Relaxed point defects in CuAu3Be4 (R3)

Each is one defect in a periodic cell, named by the atoms that it adds and removes. Nearby atoms may have rearranged, and its site needn't be the most stable one. Unless it was free, the lattice is the bulk crystal's, which may come from another functional.

One Cu vacancy (Au27Be36Cu8), relaxed in r2SCAN:
71
Lattice="3.2323 -5.5984 -8.0738 3.2323 5.5984 -8.0738 6.4645 0 8.0738" pbc="T T T"
Be 5.764 -1.67 -12.918
Be 8.261 0.228 -12.918
Be 5.368 1.442 -12.918
Au 7.453 -1.369 -11.204
Au 4.785 -0.172 -11.204
Au 7.156 1.54 -11.204
Be 5.47 -2.424 -10.355
Be 9.061 0.351 -10.355
Be 4.862 2.073 -10.355
Be 6.465 0 -9.305
Au 4.775 -3.909 -8.475
Au 7.15 -2.196 -8.499
Au 4.22 0.505 -8.499
Au 10.694 0.491 -8.475
Au 8.024 1.691 -8.499
Au 3.924 3.418 -8.475
Be 4.875 -1.657 -7.637
Be 8.694 -0.548 -7.637
Be 5.824 2.205 -7.637
Cu 6.465 0 -6.9
Be 6.402 -3.767 -6.615
Be 9.758 1.829 -6.615
Be 3.234 1.937 -6.615
Au 4.196 -3.256 -5.8
Au 8 -2.052 -5.8
Au 3.92 -0.304 -5.8
Au 10.419 -0.336 -5.8
Au 7.473 2.356 -5.8
Au 4.778 3.592 -5.8
Be 5.848 -1.48 -4.952
Be 8.054 0.206 -4.952
Be 5.491 1.274 -4.952
Cu 6.493 -3.693 -4.199
Cu 3.252 1.822 -4.199
Cu 9.649 1.871 -4.199
Be 3.214 -1.856 -3.932
Be 9.697 -1.887 -3.932
Be 6.483 3.743 -3.932
Au 7.473 -1.35 -3.093
Au 4.791 -0.199 -3.093
Au 7.129 1.548 -3.093
Be 5.475 -2.438 -2.267
Be 9.071 0.362 -2.267
Be 4.848 2.077 -2.267
Be 8.14 -3.516 -2.233
Be 2.581 0.307 -2.233
Be 8.672 3.209 -2.233
Cu 3.237 -1.888 -1.523
Cu 9.713 -1.851 -1.523
Cu 6.444 3.739 -1.523
Be 6.465 0 -1.214
Au 7.166 -2.199 -0.416
Au 4.209 0.491 -0.416
Au 8.018 1.707 -0.416
Be 9.07 -3.461 0.411
Be 4.892 -1.657 0.415
Be 2.164 -0.526 0.411
Be 8.686 -0.533 0.415
Be 5.815 2.19 0.415
Be 8.159 3.987 0.411
Cu 6.465 0 1.173
Au 8.03 -2.033 2.259
Au 3.921 -0.339 2.259
Au 7.443 2.373 2.259
Be 5.834 -1.517 3.1
Be 8.094 0.213 3.1
Be 5.465 1.304 3.1
Au 7.436 -1.371 4.971
Au 4.791 -0.156 4.971
Au 7.166 1.527 4.971
Be 6.465 0 6.916
